Relaxed structures: Fd-3m Si(110) on I41/amd SrCu2O2(100)

5 cells of Si(110) on 2 of SrCu2O2(100), with [001] along [010]; the film is strained by +2.4% and −0.2% in the plane and −0.2% along its normal. The learned potential PET-MAD placed the film on the substrate, for up to three pairs of terminations. DFT then relaxed up to 6 Å on each side of the interface, with the rest of the substrate held and the rest of the film rigid, and the same atoms of each slab alone.

The strained slab of Fd-3m Si(110) alone (H10Si120), relaxed in r2SCAN+rVV10:
130
Lattice="5.4182 0 0 0 19.6653 0 0 0 35.84" pbc="T T F"
Si 1.916 1.508 6.718
Si 1.916 5.442 6.719
Si 1.916 9.375 6.717
Si 1.916 13.307 6.717
Si 1.916 17.24 6.718
Si 3.006 3.475 7.391
Si 3.006 7.409 7.391
Si 3.007 11.341 7.389
Si 3.006 15.274 7.391
Si 3.007 19.207 7.39
Si 0.7 1.507 8.749
Si 0.7 5.44 8.75
Si 0.701 9.373 8.749
Si 0.701 13.306 8.749
Si 0.7 17.239 8.749
Si 4.814 3.474 8.81
Si 4.814 7.407 8.809
Si 4.815 11.34 8.809
Si 4.814 15.272 8.809
Si 4.814 19.205 8.809
Si 2.033 1.506 10.695
Si 3.369 3.473 10.706
Si 2.033 5.44 10.695
Si 3.369 7.407 10.706
Si 2.033 9.374 10.695
Si 3.37 11.339 10.705
Si 2.033 13.305 10.695
Si 3.369 15.272 10.706
Si 2.033 17.239 10.695
Si 3.37 19.205 10.706
Si 0.671 1.506 12.621
Si 4.754 3.472 12.621
Si 0.671 5.439 12.621
Si 4.754 7.405 12.621
Si 0.671 9.372 12.621
Si 4.754 11.338 12.621
Si 0.671 13.305 12.621
Si 4.754 15.271 12.621
Si 0.671 17.238 12.621
Si 4.754 19.204 12.621
Si 2.045 1.506 14.536
Si 3.381 3.473 14.536
Si 2.045 5.439 14.536
Si 3.381 7.406 14.536
Si 2.045 9.372 14.536
Si 3.381 11.339 14.536
Si 2.045 13.305 14.536
Si 3.381 15.272 14.536
Si 2.045 17.238 14.536
Si 3.381 19.205 14.536
Si 0.671 1.506 16.451
Si 4.754 3.472 16.451
Si 0.671 5.439 16.451
Si 4.754 7.405 16.451
Si 0.671 9.372 16.451
Si 4.754 11.338 16.451
Si 0.671 13.305 16.451
Si 4.754 15.271 16.451
Si 0.671 17.238 16.451
Si 4.754 19.204 16.451
Si 2.045 1.506 18.367
Si 3.381 3.473 18.366
Si 2.045 5.439 18.367
Si 3.381 7.406 18.366
Si 2.045 9.372 18.367
Si 3.381 11.339 18.366
Si 2.045 13.305 18.367
Si 3.381 15.272 18.366
Si 2.045 17.238 18.367
Si 3.381 19.205 18.366
Si 0.671 1.506 20.282
Si 4.754 3.472 20.282
Si 0.671 5.439 20.282
Si 4.754 7.405 20.282
Si 0.671 9.372 20.282
Si 4.754 11.338 20.282
Si 0.671 13.305 20.282
Si 4.754 15.271 20.282
Si 0.671 17.238 20.282
Si 4.754 19.204 20.282
Si 2.045 1.506 22.197
Si 3.381 3.473 22.197
Si 2.045 5.439 22.197
Si 3.381 7.406 22.197
Si 2.045 9.372 22.197
Si 3.381 11.339 22.197
Si 2.045 13.305 22.197
Si 3.381 15.272 22.197
Si 2.045 17.238 22.197
Si 3.381 19.205 22.197
Si 0.668 1.511 24.104
Si 4.755 3.478 24.104
Si 0.668 5.444 24.104
Si 4.755 7.411 24.104
Si 0.668 9.377 24.104
Si 4.755 11.344 24.104
Si 0.668 13.31 24.104
Si 4.755 15.277 24.104
Si 0.668 17.243 24.104
Si 4.755 19.21 24.104
Si 2.049 1.513 26.011
Si 3.376 3.481 26.01
Si 2.049 5.447 26.011
Si 3.376 7.414 26.01
Si 2.049 9.38 26.011
Si 3.376 11.347 26.01
Si 2.049 13.313 26.011
Si 3.376 15.28 26.01
Si 2.049 17.246 26.011
Si 3.376 19.213 26.01
Si 0.657 1.52 27.901
Si 4.767 3.484 27.901
Si 0.657 5.453 27.901
Si 4.767 7.418 27.901
Si 0.657 9.386 27.901
Si 4.767 11.35 27.901
Si 0.657 13.319 27.901
Si 4.767 15.284 27.901
Si 0.657 17.252 27.901
Si 4.767 19.217 27.901
H 1.516 1.521 29.124
H 3.909 3.485 29.126
H 1.516 5.454 29.124
H 3.909 7.418 29.126
H 1.516 9.387 29.124
H 3.909 11.351 29.126
H 1.516 13.32 29.124
H 3.909 15.284 29.126
H 1.516 17.253 29.124
H 3.909 19.217 29.126
